Relaxed point defects in KNb3S6 (P-6m2)

Each is one defect in a periodic cell, named by the atoms that it adds and removes. Nearby atoms may have rearranged, and its site needn't be the most stable one. Unless it was free, the lattice is the bulk crystal's, which may come from another functional.

One S vacancy (K9Nb27S53), relaxed in r2SCAN:
89
Lattice="-10.2091 0 0 5.1046 -8.8413 0 0 0 20.1204" pbc="T T T"
K -3.403 -7.859 0.004
K 0 -7.858 0.004
K 3.403 -7.858 0.004
K -5.106 -4.912 0.004
K -1.701 -4.912 0.004
K 1.702 -4.912 0.005
K -6.807 -1.965 0.004
K -3.403 -1.965 0.004
K 0.001 -1.965 0.004
S -5.105 -6.877 2.335
S -1.701 -6.877 2.335
S 1.702 -6.876 2.335
S -6.807 -3.93 2.335
S -3.403 -3.929 2.333
S 0.001 -3.93 2.335
S -8.508 -0.982 2.335
S -5.105 -0.982 2.333
S -1.702 -0.982 2.333
Nb -3.403 -5.893 3.897
Nb 0 -5.894 3.898
Nb 3.403 -5.894 3.898
Nb -5.105 -2.947 3.896
Nb -1.701 -2.947 3.896
Nb 1.702 -2.947 3.898
Nb -6.805 -0.001 3.897
Nb -3.403 0 3.896
Nb -0.001 -0.001 3.897
S -5.102 -6.878 5.397
S -1.704 -6.878 5.397
S 1.702 -6.876 5.395
S -6.807 -3.93 5.395
S -3.403 -3.93 5.393
S 0 -3.93 5.395
S -8.508 -0.98 5.397
S -5.105 -0.982 5.393
S -1.701 -0.982 5.393
S 0.011 -7.847 8.515
S 3.392 -7.847 8.515
S -5.12 -4.909 8.515
S -1.686 -4.909 8.515
S -6.811 -1.98 8.515
S -3.403 -1.965 8.48
S 0.005 -1.98 8.515
S 1.702 -4.912 8.551
Nb 0.002 -5.893 10.079
Nb 3.401 -5.893 10.079
Nb -3.403 -5.562 10.101
Nb -5.042 -2.911 10.066
Nb -1.764 -2.911 10.066
Nb 1.702 -2.95 10.079
Nb -6.518 -0.166 10.101
Nb -0.288 -0.166 10.101
Nb -3.403 -0.072 10.066
S -3.403 -7.859 10.699
S 0.048 -7.858 11.646
S 3.355 -7.858 11.646
S -5.13 -4.871 11.646
S -1.677 -4.871 11.646
S 1.702 -4.912 11.604
S -6.783 -2.007 11.646
S -0.023 -2.007 11.646
S -3.403 -1.965 11.651
S -5.102 -6.878 14.731
S -1.704 -6.878 14.731
S 1.702 -6.877 14.735
S -6.805 -3.929 14.735
S -3.403 -3.929 14.736
S -0.001 -3.929 14.735
S -8.508 -0.98 14.731
S -5.104 -0.982 14.736
S -1.702 -0.982 14.736
Nb -3.403 -5.893 16.232
Nb 0 -5.894 16.231
Nb 3.403 -5.894 16.231
Nb -5.105 -2.947 16.234
Nb -1.701 -2.947 16.234
Nb 1.702 -2.947 16.231
Nb -6.805 0 16.232
Nb -3.403 0 16.234
Nb -0.001 0 16.232
S -5.105 -6.877 17.794
S -1.702 -6.877 17.794
S 1.702 -6.875 17.795
S -6.807 -3.93 17.795
S -3.403 -3.93 17.797
S 0.001 -3.93 17.795
S -8.508 -0.982 17.794
S -5.105 -0.982 17.797
S -1.701 -0.982 17.797
